Relaxed structures from a DFT study of interstitial C at the Si core of the basal 30° Shockley partial in SiC (P63mc)

They can include metastable forms and reference structures, such as a clean host or a free molecule. Learned potentials proposed many of the starting structures, and made any amorphous part.

The defect in the perfect supercell (C449Si448, charge -2), relaxed in r2SCAN:
897
Lattice="18.6574 -20.1532 -1.5388 18.6574 20.1532 1.5388 0 0 12.3107" pbc="T T T"
Si 17.772 -17.669 0.006
C 17.767 -15.751 0.007
Si 15.995 -15.128 0.004
Si 21.324 -15.13 0.001
C 15.991 -13.231 0.003
C 21.325 -13.232 0.003
Si 14.217 -12.601 0.002
Si 19.546 -12.606 0.003
Si 24.878 -12.598 0.001
C 14.215 -10.703 0.002
C 19.547 -10.705 0.002
C 24.878 -10.702 0.001
Si 10.661 -10.078 0.001
Si 15.993 -10.083 0.002
Si 21.323 -10.084 0.002
Si 26.654 -10.078 0.001
C 10.663 -8.19 0.001
C 15.993 -8.191 0.001
C 21.323 -8.192 0.001
C 26.653 -8.19 0.001
Si 7.108 -7.556 0
Si 12.44 -7.559 0.001
Si 17.77 -7.562 0.001
Si 23.099 -7.561 0.001
Si 28.43 -7.557 0
C 7.115 -5.665 -0.001
C 12.443 -5.664 0
C 17.771 -5.666 0.001
C 23.098 -5.666 0.001
C 28.427 -5.664 0
Si 5.333 -5.032 0.003
Si 10.665 -5.04 0
Si 15.994 -5.042 0.001
Si 21.323 -5.042 0.001
Si 26.652 -5.04 0
Si 31.986 -5.033 0
C 5.342 -3.153 -0.001
C 10.671 -3.152 -0.001
C 15.996 -3.152 0
C 21.321 -3.153 0.001
C 26.647 -3.152 0.001
C 31.977 -3.148 -0.001
Si 3.544 -2.494 0.021
Si 8.892 -2.52 -0.002
Si 14.219 -2.521 0
Si 19.546 -2.521 0.001
Si 24.873 -2.521 0.001
Si 30.205 -2.518 0
C 8.905 -0.624 -0.004
C 14.222 -0.626 0
C 19.545 -0.626 0.001
C 24.868 -0.626 0.001
C 30.188 -0.624 -0.001
Si 15.996 -0.001 0
Si 21.321 -0.001 0.001
Si 26.646 -0.001 0.001
C 1.428 -0.749 0.981
Si 20.436 -17.654 1.544
C 15.099 -15.74 1.543
C 20.434 -15.746 1.541
Si 18.654 -15.129 1.542
C 13.324 -13.227 1.541
C 18.657 -13.231 1.542
C 23.992 -13.225 1.542
Si 16.881 -12.602 1.541
Si 22.211 -12.603 1.541
C 11.549 -10.702 1.54
C 16.881 -10.703 1.541
C 22.212 -10.704 1.541
Si 13.327 -10.079 1.54
Si 18.658 -10.083 1.541
Si 23.988 -10.081 1.54
C 7.998 -8.19 1.539
C 13.328 -8.19 1.54
C 18.658 -8.192 1.54
C 23.987 -8.191 1.54
C 29.318 -8.188 1.539
Si 9.774 -7.557 1.539
Si 15.105 -7.561 1.54
Si 20.435 -7.562 1.54
Si 25.764 -7.559 1.539
C 9.779 -5.664 1.539
C 15.107 -5.665 1.54
C 20.434 -5.666 1.54
C 25.762 -5.665 1.539
C 31.092 -5.662 1.538
Si 7.999 -5.038 1.538
Si 13.33 -5.041 1.54
Si 18.659 -5.042 1.54
Si 23.987 -5.041 1.539
Si 29.319 -5.038 1.539
C 8.009 -3.151 1.538
C 13.333 -3.152 1.539
C 18.659 -3.153 1.539
C 23.984 -3.152 1.539
C 29.311 -3.151 1.539
Si 6.225 -2.519 1.534
Si 11.555 -2.52 1.539
Si 16.883 -2.521 1.539
Si 22.209 -2.521 1.539
Si 27.538 -2.52 1.539
Si 32.877 -2.51 1.538
C 6.255 -0.621 1.536
C 11.562 -0.625 1.539
C 16.884 -0.626 1.539
C 22.207 -0.626 1.539
C 27.529 -0.625 1.539
C 32.85 -0.62 1.535
Si 2.886 0.035 1.466
Si 8.017 -0.001 1.539
Si 13.334 -0.001 1.539
Si 18.658 -0.001 1.539
Si 23.983 -0.001 1.539
Si 29.309 -0.002 1.538
Si 34.659 -0.017 1.527
C 8.014 1.891 1.539
C 13.335 1.888 1.539
C 18.659 1.887 1.539
C 23.984 1.888 1.539
C 29.31 1.888 1.54
C 34.643 1.882 1.542
Si 4.47 2.535 1.542
Si 9.783 2.52 1.539
Si 15.108 2.519 1.539
Si 20.434 2.52 1.539
Si 25.762 2.519 1.539
Si 31.093 2.515 1.54
C 4.46 4.428 1.54
C 9.782 4.416 1.54
C 15.108 4.414 1.539
C 20.435 4.414 1.539
C 25.762 4.414 1.54
C 31.091 4.413 1.541
Si 8.003 5.039 1.54
Si 13.331 5.039 1.539
Si 18.659 5.04 1.539
Si 23.987 5.039 1.539
Si 29.318 5.036 1.541
C 8 6.928 1.54
C 13.329 6.926 1.539
C 18.658 6.926 1.539
C 23.987 6.926 1.539
C 29.317 6.926 1.54
Si 11.552 7.559 1.54
Si 16.882 7.561 1.539
Si 22.211 7.56 1.539
Si 27.541 7.558 1.54
C 11.551 9.453 1.539
C 16.881 9.452 1.539
C 22.212 9.451 1.538
C 27.542 9.452 1.539
Si 13.328 10.08 1.539
Si 18.658 10.082 1.539
Si 23.988 10.078 1.538
C 13.326 11.966 1.539
C 18.657 11.965 1.538
C 23.991 11.961 1.537
Si 15.106 12.604 1.54
Si 20.435 12.606 1.54
C 15.102 14.494 1.54
C 20.436 14.491 1.543
Si 18.653 15.128 1.533
C 18.634 16.983 1.503
Si 16.879 17.66 1.53
Si 18.648 20.11 1.537
C 18.64 -18.236 1.578
C 2.711 1.915 1.55
Si 19.514 17.698 3.014
Si 17.753 -17.616 3.099
C 17.757 -15.724 3.091
Si 15.984 -15.115 3.083
Si 21.32 -15.126 3.078
C 15.987 -13.223 3.081
C 21.323 -13.23 3.08
Si 14.213 -12.596 3.08
Si 19.546 -12.602 3.08
Si 24.878 -12.598 3.08
C 14.214 -10.7 3.079
C 19.546 -10.704 3.08
C 24.878 -10.702 3.08
Si 10.661 -10.077 3.079
Si 15.992 -10.081 3.079
Si 21.323 -10.083 3.079
Si 26.654 -10.078 3.079
C 10.663 -8.189 3.079
C 15.993 -8.19 3.079
C 21.323 -8.192 3.079
C 26.652 -8.19 3.078
Si 7.108 -7.555 3.078
Si 12.439 -7.559 3.079
Si 17.77 -7.562 3.079
Si 23.099 -7.561 3.079
Si 28.43 -7.557 3.078
C 7.114 -5.663 3.078
C 12.443 -5.664 3.079
C 17.771 -5.665 3.079
C 23.098 -5.665 3.078
C 28.427 -5.664 3.077
Si 5.332 -5.033 3.074
Si 10.665 -5.039 3.078
Si 15.994 -5.042 3.079
Si 21.323 -5.042 3.078
Si 26.652 -5.04 3.078
Si 31.986 -5.033 3.077
C 10.671 -3.151 3.078
C 15.996 -3.152 3.078
C 21.321 -3.153 3.078
C 26.647 -3.152 3.077
C 5.345 -3.149 3.078
C 31.976 -3.147 3.077
Si 3.553 -2.52 3.065
Si 8.891 -2.52 3.077
Si 14.219 -2.521 3.078
Si 19.546 -2.521 3.078
Si 24.873 -2.521 3.078
Si 30.204 -2.518 3.077
C 3.607 -0.619 3.086
C 8.904 -0.624 3.08
C 14.222 -0.626 3.078
C 19.545 -0.626 3.078
C 24.868 -0.626 3.078
C 30.188 -0.624 3.078
Si 5.364 -0.002 3.085
Si 10.673 -0.001 3.079
Si 15.996 -0.001 3.078
Si 21.321 -0.001 3.078
Si 26.646 -0.001 3.077
Si 31.972 -0.005 3.077
C 5.353 1.892 3.081
C 10.673 1.889 3.079
C 15.997 1.887 3.078
C 21.321 1.887 3.078
C 26.646 1.888 3.078
C 31.973 1.888 3.08
Si 7.12 2.519 3.079
Si 12.445 2.519 3.078
Si 17.771 2.52 3.078
Si 23.098 2.52 3.078
Si 28.426 2.518 3.078
Si 33.758 2.51 3.08
C 7.118 4.416 3.079
C 12.445 4.414 3.078
C 17.771 4.414 3.078
C 23.098 4.414 3.078
C 28.425 4.414 3.079
Si 5.337 5.038 3.08
Si 10.666 5.038 3.079
Si 15.995 5.039 3.078
Si 21.323 5.04 3.078
Si 26.652 5.038 3.079
Si 31.983 5.033 3.08
C 10.665 6.927 3.079
C 15.994 6.926 3.078
C 21.323 6.926 3.078
C 26.651 6.926 3.079
Si 8.886 7.558 3.079
Si 14.217 7.56 3.078
Si 19.546 7.561 3.078
Si 24.876 7.559 3.078
Si 30.207 7.556 3.079
C 8.886 9.452 3.079
C 14.216 9.452 3.078
C 19.546 9.451 3.078
C 24.876 9.452 3.078
Si 10.663 10.077 3.078
Si 15.994 10.081 3.078
Si 21.323 10.08 3.078
Si 26.653 10.077 3.078
C 15.992 11.965 3.077
C 21.325 11.962 3.078
Si 12.44 12.6 3.078
Si 17.77 12.605 3.078
Si 23.103 12.597 3.077
C 17.77 14.49 3.079
C 23.112 14.478 3.077
Si 16 15.133 3.078
Si 21.331 15.12 3.087
C 15.993 17.016 3.078
C 21.337 16.973 3.096
C 35.373 -0.612 3.171
Si 37.132 0.037 3.214
C 18.771 19.407 3.242
C 18.646 -18.259 4.626
Si 20.428 -17.643 4.619
C 15.091 -15.73 4.624
C 20.431 -15.741 4.619
Si 18.653 -15.116 4.624
C 13.322 -13.223 4.619
C 18.657 -13.224 4.621
C 23.99 -13.229 4.618
Si 16.88 -12.598 4.619
Si 22.21 -12.603 4.619
C 11.549 -10.7 4.618
C 16.88 -10.701 4.619
C 22.212 -10.704 4.619
Si 13.326 -10.078 4.618
Si 18.658 -10.082 4.619
Si 23.988 -10.081 4.618
C 7.998 -8.188 4.618
C 13.328 -8.189 4.618
C 18.658 -8.191 4.618
C 23.987 -8.191 4.618
C 29.317 -8.189 4.617
Si 9.774 -7.557 4.617
Si 15.105 -7.56 4.618
Si 20.435 -7.562 4.618
Si 25.764 -7.559 4.617
C 9.778 -5.663 4.617
C 15.107 -5.665 4.618
C 20.435 -5.666 4.617
C 25.762 -5.665 4.617
C 31.091 -5.663 4.615
Si 7.998 -5.037 4.616
Si 13.33 -5.041 4.617
Si 18.659 -5.042 4.617
Si 23.987 -5.041 4.617
Si 29.317 -5.038 4.616
C 8.007 -3.15 4.618
C 13.333 -3.152 4.617
C 18.659 -3.153 4.617
C 23.984 -3.152 4.617
C 29.309 -3.151 4.616
Si 6.225 -2.518 4.615
Si 11.556 -2.52 4.617
Si 16.883 -2.521 4.617
Si 22.209 -2.521 4.617
Si 27.536 -2.52 4.616
Si 32.866 -2.518 4.62
C 0.876 -0.617 4.631
C 6.249 -0.624 4.623
C 11.562 -0.625 4.617
C 16.884 -0.626 4.616
C 22.206 -0.626 4.617
C 27.527 -0.625 4.616
C 32.8 -0.624 4.647
Si 2.658 -0.004 4.595
Si 8.012 -0.002 4.62
Si 13.334 -0.001 4.617
Si 18.659 -0.001 4.617
Si 23.983 -0.001 4.616
Si 29.305 -0.002 4.617
C 2.669 1.887 4.621
C 8.011 1.889 4.619
C 13.335 1.888 4.617
C 18.659 1.887 4.617
C 23.983 1.888 4.617
C 29.308 1.889 4.618
C 34.624 1.902 4.637
Si 4.445 2.512 4.615
Si 9.781 2.519 4.618
Si 15.108 2.519 4.617
Si 20.435 2.52 4.617
Si 25.761 2.519 4.617
Si 31.089 2.518 4.618
C 4.445 4.412 4.617
C 9.78 4.415 4.618
C 15.108 4.414 4.617
C 20.435 4.414 4.617
C 25.762 4.414 4.617
C 31.089 4.415 4.619
Si 8 5.036 4.618
Si 13.331 5.039 4.617
Si 18.659 5.039 4.617
Si 23.987 5.039 4.617
Si 29.316 5.037 4.618
C 8 6.927 4.618
C 13.329 6.926 4.617
C 18.658 6.926 4.617
C 23.987 6.926 4.617
C 29.316 6.927 4.618
Si 11.552 7.559 4.617
Si 16.882 7.56 4.617
Si 22.211 7.56 4.617
Si 27.541 7.558 4.618
C 11.551 9.452 4.617
C 16.881 9.451 4.616
C 22.211 9.451 4.617
C 27.541 9.452 4.617
Si 13.328 10.079 4.617
Si 18.658 10.08 4.616
Si 23.988 10.079 4.618
C 13.326 11.965 4.616
C 18.657 11.961 4.617
C 23.991 11.962 4.619
Si 15.105 12.602 4.615
Si 20.435 12.6 4.617
C 15.101 14.492 4.615
C 20.438 14.48 4.62
Si 18.662 15.123 4.624
C 18.668 16.978 4.627
Si 16.9 17.661 4.614
Si 34.561 0.007 4.664
C 3.556 -0.621 6.144
Si 5.332 -0.005 6.15
Si 19.536 17.635 6.139
Si 17.759 -17.635 6.162
C 17.761 -15.735 6.161
Si 15.987 -15.115 6.161
Si 21.319 -15.126 6.16
C 15.99 -13.224 6.159
C 21.323 -13.231 6.158
Si 14.214 -12.597 6.158
Si 19.546 -12.602 6.16
Si 24.876 -12.6 6.157
C 14.215 -10.7 6.157
C 19.546 -10.703 6.159
C 24.877 -10.703 6.157
Si 10.661 -10.077 6.157
Si 15.993 -10.081 6.158
Si 21.323 -10.083 6.158
Si 26.653 -10.079 6.156
C 10.663 -8.188 6.157
C 15.993 -8.19 6.157
C 21.323 -8.192 6.157
C 26.652 -8.19 6.156
Si 7.107 -7.554 6.156
Si 12.439 -7.559 6.157
Si 17.77 -7.562 6.157
Si 23.099 -7.561 6.156
Si 28.43 -7.558 6.155
C 7.111 -5.661 6.156
C 12.443 -5.664 6.156
C 17.771 -5.665 6.156
C 23.098 -5.665 6.156
C 28.425 -5.664 6.155
Si 5.329 -5.032 6.154
Si 10.664 -5.039 6.156
Si 15.995 -5.042 6.156
Si 21.323 -5.042 6.156
Si 26.651 -5.04 6.155
Si 31.981 -5.038 6.156
C 10.67 -3.151 6.156
C 15.997 -3.153 6.156
C 21.321 -3.153 6.156
C 26.645 -3.152 6.155
C 31.969 -3.154 6.157
C 5.336 -3.147 6.155
Si 3.55 -2.514 6.153
Si 8.891 -2.519 6.156
Si 14.22 -2.521 6.155
Si 19.546 -2.521 6.156
Si 24.872 -2.521 6.155
Si 30.197 -2.52 6.157
C 8.903 -0.625 6.157
C 14.225 -0.626 6.154
C 19.545 -0.626 6.156
C 24.866 -0.626 6.155
C 30.169 -0.625 6.164
C 35.513 -0.62 6.162
Si 10.672 -0.002 6.156
Si 15.997 -0.001 6.155
Si 21.321 -0.001 6.156
Si 26.642 -0.001 6.155
Si 31.942 0 6.17
Si 37.305 -0.002 6.157
C 5.337 1.887 6.156
C 10.672 1.888 6.156
C 15.998 1.887 6.155
C 21.321 1.887 6.156
C 26.644 1.888 6.156
C 31.963 1.893 6.162
Si 7.111 2.515 6.156
Si 12.445 2.519 6.156
Si 17.772 2.52 6.156
Si 23.098 2.519 6.156
Si 28.423 2.519 6.156
Si 33.744 2.527 6.165
C 7.112 4.413 6.156
C 12.444 4.414 6.156
C 17.772 4.414 6.156
C 23.098 4.414 6.156
C 28.424 4.415 6.157
Si 5.33 5.031 6.157
Si 10.665 5.037 6.156
Si 15.995 5.039 6.156
Si 21.323 5.039 6.156
Si 26.651 5.039 6.156
Si 31.977 5.039 6.159
C 10.665 6.926 6.156
C 15.994 6.926 6.155
C 21.323 6.926 6.156
C 26.651 6.927 6.157
Si 8.886 7.556 6.157
Si 14.217 7.559 6.155
Si 19.546 7.56 6.155
Si 24.875 7.559 6.156
Si 30.205 7.558 6.157
C 8.886 9.452 6.156
C 14.215 9.451 6.155
C 19.547 9.451 6.155
C 24.877 9.452 6.157
Si 10.662 10.077 6.156
Si 15.992 10.079 6.155
Si 21.323 10.08 6.156
Si 26.652 10.078 6.156
C 15.989 11.961 6.155
C 21.324 11.963 6.157
Si 12.439 12.598 6.155
Si 17.767 12.598 6.156
Si 23.099 12.602 6.155
C 17.762 14.479 6.159
C 23.102 14.494 6.155
Si 15.991 15.121 6.156
Si 21.319 15.126 6.151
C 15.982 17 6.154
C 21.327 17.012 6.157
C 18.645 -18.264 7.69
Si 20.428 -17.65 7.703
C 15.095 -15.735 7.697
C 20.433 -15.746 7.698
Si 18.654 -15.128 7.703
C 13.324 -13.225 7.697
C 18.657 -13.231 7.699
C 23.99 -13.23 7.696
Si 16.881 -12.601 7.698
Si 22.21 -12.604 7.698
C 11.549 -10.701 7.695
C 16.881 -10.703 7.697
C 22.212 -10.705 7.696
Si 13.327 -10.079 7.696
Si 18.658 -10.083 7.697
Si 23.988 -10.081 7.695
C 7.997 -8.188 7.695
C 13.329 -8.19 7.696
C 18.658 -8.192 7.696
C 23.987 -8.191 7.695
C 29.316 -8.19 7.694
Si 9.773 -7.556 7.695
Si 15.105 -7.561 7.696
Si 20.435 -7.562 7.696
Si 25.764 -7.56 7.695
C 9.777 -5.663 7.695
C 15.107 -5.665 7.695
C 20.435 -5.666 7.695
C 25.762 -5.665 7.695
C 31.088 -5.666 7.694
Si 7.997 -5.036 7.695
Si 13.33 -5.041 7.695
Si 18.659 -5.042 7.695
Si 23.987 -5.041 7.695
Si 29.315 -5.04 7.694
C 13.335 -3.152 7.694
C 18.659 -3.153 7.695
C 23.984 -3.152 7.695
C 29.305 -3.153 7.694
C 8.003 -3.149 7.694
Si 6.22 -2.517 7.694
Si 11.557 -2.52 7.694
Si 16.883 -2.521 7.695
Si 22.209 -2.521 7.695
Si 27.533 -2.52 7.694
Si 32.862 -2.519 7.693
C 0.881 -0.623 7.669
C 6.23 -0.623 7.688
C 11.568 -0.625 7.691
C 16.884 -0.626 7.694
C 22.206 -0.626 7.695
C 27.518 -0.626 7.695
C 32.844 -0.623 7.692
Si 2.661 -0.008 7.688
Si 8.004 -0.003 7.691
Si 13.337 -0.001 7.693
Si 18.659 -0.001 7.695
Si 23.982 -0.001 7.695
Si 29.292 -0.001 7.697
Si 34.629 -0.001 7.693
C 2.663 1.886 7.696
C 8.005 1.888 7.694
C 13.336 1.888 7.694
C 18.659 1.887 7.695
C 23.983 1.887 7.695
C 29.302 1.89 7.696
C 34.633 1.894 7.696
Si 4.44 2.511 7.696
Si 9.778 2.518 7.694
Si 15.109 2.52 7.694
Si 20.435 2.52 7.695
Si 25.761 2.519 7.695
Si 31.082 2.522 7.698
C 4.443 4.411 7.696
C 9.778 4.414 7.695
C 15.108 4.414 7.694
C 20.435 4.414 7.695
C 25.761 4.414 7.695
C 31.086 4.418 7.698
Si 7.998 5.035 7.695
Si 13.331 5.039 7.694
Si 18.659 5.039 7.694
Si 23.987 5.039 7.695
Si 29.314 5.039 7.697
C 7.999 6.925 7.695
C 13.329 6.926 7.694
C 18.658 6.926 7.694
C 23.987 6.927 7.695
C 29.315 6.928 7.696
Si 11.552 7.558 7.694
Si 16.882 7.56 7.694
Si 22.211 7.561 7.695
Si 27.54 7.559 7.696
C 11.55 9.452 7.694
C 16.881 9.451 7.694
C 22.211 9.453 7.695
C 27.541 9.453 7.695
Si 13.327 10.078 7.694
Si 18.659 10.08 7.694
Si 23.987 10.081 7.695
C 13.324 11.963 7.694
C 18.658 11.962 7.695
C 23.989 11.967 7.695
Si 15.103 12.598 7.693
Si 20.434 12.604 7.694
C 15.096 14.486 7.693
C 20.433 14.494 7.694
Si 18.65 15.122 7.69
C 18.65 17.005 7.691
Si 16.87 17.635 7.689
Si 17.77 -17.659 9.248
C 17.767 -15.75 9.24
Si 15.993 -15.126 9.238
Si 21.32 -15.131 9.241
C 15.992 -13.231 9.236
C 21.324 -13.233 9.236
Si 14.216 -12.6 9.236
Si 19.546 -12.606 9.238
Si 24.878 -12.598 9.233
C 14.216 -10.703 9.235
C 19.546 -10.706 9.236
C 24.878 -10.702 9.233
Si 10.661 -10.078 9.234
Si 15.993 -10.082 9.236
Si 21.323 -10.084 9.235
Si 26.654 -10.079 9.233
C 10.664 -8.189 9.234
C 15.993 -8.191 9.235
C 21.323 -8.192 9.234
C 26.652 -8.19 9.234
Si 7.107 -7.554 9.234
Si 12.44 -7.559 9.234
Si 17.77 -7.562 9.235
Si 23.099 -7.561 9.234
Si 28.43 -7.558 9.234
C 7.11 -5.661 9.233
C 12.443 -5.665 9.233
C 17.771 -5.666 9.234
C 23.098 -5.665 9.234
C 28.426 -5.664 9.234
Si 5.328 -5.031 9.236
Si 10.665 -5.04 9.233
Si 15.995 -5.042 9.234
Si 21.323 -5.042 9.234
Si 26.651 -5.04 9.234
Si 31.981 -5.037 9.231
C 10.672 -3.152 9.232
C 15.997 -3.153 9.233
C 21.321 -3.153 9.234
C 26.645 -3.152 9.234
C 31.968 -3.153 9.229
C 5.335 -3.146 9.233
Si 3.548 -2.509 9.24
Si 8.893 -2.519 9.231
Si 14.22 -2.521 9.233
Si 19.546 -2.521 9.234
Si 24.872 -2.521 9.234
Si 30.197 -2.519 9.231
C 3.558 -0.62 9.224
C 8.915 -0.625 9.22
C 14.224 -0.626 9.233
C 19.545 -0.626 9.234
C 24.865 -0.626 9.235
C 30.176 -0.624 9.227
C 35.509 -0.624 9.21
Si 5.334 -0.006 9.229
Si 10.678 -0.001 9.226
Si 15.997 -0.001 9.233
Si 21.321 -0.001 9.234
Si 26.642 -0.001 9.235
Si 31.954 -0.001 9.226
Si 37.294 -0.007 9.194
C 5.338 1.887 9.233
C 10.675 1.889 9.231
C 15.997 1.887 9.233
C 21.321 1.887 9.234
C 26.644 1.888 9.235
C 31.967 1.892 9.231
Si 7.111 2.515 9.233
Si 12.446 2.52 9.232
Si 17.772 2.52 9.233
Si 23.098 2.519 9.234
Si 28.423 2.519 9.236
Si 33.752 2.52 9.235
C 7.112 4.413 9.234
C 12.445 4.414 9.233
C 17.772 4.414 9.233
C 23.098 4.414 9.234
C 28.424 4.415 9.236
Si 5.33 5.03 9.236
Si 10.666 5.038 9.232
Si 15.995 5.039 9.233
Si 21.323 5.04 9.234
Si 26.651 5.039 9.235
Si 31.98 5.037 9.236
C 10.665 6.927 9.233
C 15.994 6.926 9.233
C 21.323 6.926 9.234
C 26.651 6.927 9.234
Si 8.886 7.557 9.233
Si 14.217 7.559 9.233
Si 19.547 7.561 9.233
Si 24.875 7.56 9.234
Si 30.206 7.557 9.235
C 8.885 9.452 9.233
C 14.216 9.451 9.233
C 19.547 9.452 9.233
C 24.876 9.453 9.234
Si 10.662 10.076 9.233
Si 15.993 10.079 9.233
Si 21.322 10.082 9.234
Si 26.653 10.079 9.234
C 15.991 11.962 9.232
C 21.323 11.968 9.234
Si 12.437 12.596 9.233
Si 17.769 12.601 9.232
Si 23.098 12.603 9.234
C 17.764 14.488 9.231
C 23.1 14.495 9.233
Si 15.987 15.117 9.231
Si 21.318 15.125 9.235
C 15.978 17 9.229
C 21.322 17.008 9.234
Si 19.535 17.637 9.228
C 0.849 -0.624 10.676
C 6.285 -0.624 10.737
C 32.821 -0.623 10.749
Si 34.602 -0.005 10.738
C 18.66 -18.283 10.784
Si 20.434 -17.673 10.783
C 20.437 -15.754 10.778
C 15.099 -15.743 10.776
Si 18.659 -15.135 10.78
C 13.325 -13.228 10.774
C 18.658 -13.235 10.776
C 23.993 -13.225 10.771
Si 16.882 -12.605 10.775
Si 22.211 -12.603 10.774
C 11.55 -10.702 10.773
C 16.881 -10.705 10.774
C 22.212 -10.705 10.774
Si 13.328 -10.081 10.774
Si 18.658 -10.084 10.774
Si 23.988 -10.081 10.773
C 7.998 -8.189 10.771
C 13.329 -8.191 10.773
C 18.658 -8.192 10.774
C 23.987 -8.191 10.773
C 29.318 -8.189 10.772
Si 9.774 -7.557 10.772
Si 15.105 -7.561 10.773
Si 20.435 -7.562 10.773
Si 25.764 -7.56 10.773
C 9.779 -5.664 10.772
C 15.107 -5.665 10.773
C 20.435 -5.666 10.773
C 25.762 -5.665 10.773
C 31.092 -5.663 10.772
Si 8 -5.038 10.772
Si 13.33 -5.041 10.772
Si 18.659 -5.042 10.773
Si 23.987 -5.042 10.773
Si 29.318 -5.038 10.772
C 8.009 -3.152 10.769
C 13.334 -3.152 10.772
C 18.659 -3.153 10.773
C 23.984 -3.152 10.773
C 29.31 -3.151 10.772
Si 6.227 -2.518 10.773
Si 11.556 -2.52 10.771
Si 16.883 -2.521 10.772
Si 22.209 -2.521 10.773
Si 27.537 -2.52 10.773
Si 32.865 -2.516 10.765
C 11.563 -0.625 10.77
C 16.884 -0.626 10.772
C 22.206 -0.626 10.773
C 27.527 -0.625 10.772
Si 2.646 -0.02 10.79
Si 8.032 -0.001 10.754
Si 13.334 -0.001 10.771
Si 18.659 -0.001 10.772
Si 23.982 -0.001 10.773
Si 29.307 -0.002 10.772
C 2.668 1.879 10.776
C 8.016 1.891 10.768
C 13.335 1.888 10.771
C 18.659 1.887 10.772
C 23.983 1.888 10.773
C 29.308 1.889 10.773
C 34.633 1.891 10.764
Si 4.443 2.507 10.777
Si 9.784 2.521 10.769
Si 15.109 2.52 10.772
Si 20.435 2.52 10.772
Si 25.761 2.519 10.773
Si 31.09 2.517 10.774
C 4.446 4.41 10.775
C 9.782 4.416 10.771
C 15.108 4.414 10.772
C 20.435 4.414 10.772
C 25.761 4.414 10.773
C 31.09 4.415 10.775
Si 8.002 5.038 10.771
Si 13.331 5.039 10.772
Si 18.659 5.04 10.772
Si 23.987 5.039 10.773
Si 29.317 5.037 10.774
C 8 6.928 10.771
C 13.329 6.926 10.772
C 18.658 6.926 10.772
C 23.986 6.927 10.772
C 29.316 6.927 10.774
Si 11.552 7.558 10.772
Si 16.882 7.56 10.772
Si 22.211 7.561 10.772
Si 27.541 7.558 10.773
C 11.55 9.452 10.772
C 16.881 9.452 10.772
C 22.211 9.453 10.772
C 27.542 9.452 10.772
Si 13.328 10.078 10.772
Si 18.659 10.081 10.772
Si 23.987 10.081 10.772
C 13.325 11.963 10.772
C 18.658 11.964 10.771
C 23.989 11.967 10.772
Si 15.103 12.599 10.771
Si 20.434 12.606 10.774
C 15.096 14.487 10.769
C 20.433 14.496 10.775
Si 18.651 15.124 10.771
C 18.649 17.001 10.761
Si 16.872 17.635 10.768
C 3.722 -0.614 12.23
C 35.446 -0.622 12.227
Si 5.421 0.005 12.269
Si 10.673 -0.001 12.309
Si 31.973 -0.005 12.307
C 5.364 1.9 12.308
C 10.674 1.889 12.31
C 15.997 1.887 12.311
C 21.321 1.887 12.311
C 26.646 1.888 12.312
C 31.974 1.888 12.311
Si 7.125 2.526 12.308
Si 12.445 2.519 12.31
Si 17.771 2.52 12.311
Si 23.098 2.52 12.311
Si 28.426 2.518 12.312
Si 33.762 2.508 12.313
C 7.122 4.421 12.31
C 12.445 4.414 12.311
C 17.771 4.414 12.311
C 23.098 4.414 12.311
C 28.426 4.414 12.312
Si 5.338 5.037 12.31
Si 10.667 5.039 12.311
Si 15.995 5.039 12.311
Si 21.323 5.04 12.311
Si 26.652 5.038 12.312
Si 31.985 5.032 12.314
C 10.665 6.927 12.311
C 15.994 6.926 12.311
C 21.322 6.926 12.311
C 26.652 6.926 12.312
Si 8.886 7.557 12.311
Si 14.217 7.56 12.311
Si 19.546 7.561 12.311
Si 24.876 7.559 12.311
Si 30.207 7.555 12.312
C 8.886 9.452 12.311
C 14.215 9.452 12.311
C 19.546 9.452 12.311
C 24.877 9.451 12.31
Si 10.662 10.077 12.311
Si 15.993 10.08 12.311
Si 21.323 10.082 12.311
Si 26.653 10.077 12.311
C 15.99 11.963 12.31
C 21.323 11.966 12.311
Si 12.439 12.598 12.311
Si 17.768 12.601 12.309
Si 23.098 12.604 12.312
C 17.763 14.484 12.305
C 23.101 14.494 12.312
Si 15.99 15.122 12.307
Si 21.318 15.134 12.32
C 15.975 17 12.301
C 21.322 17.017 12.318
Si 19.535 17.657 12.312
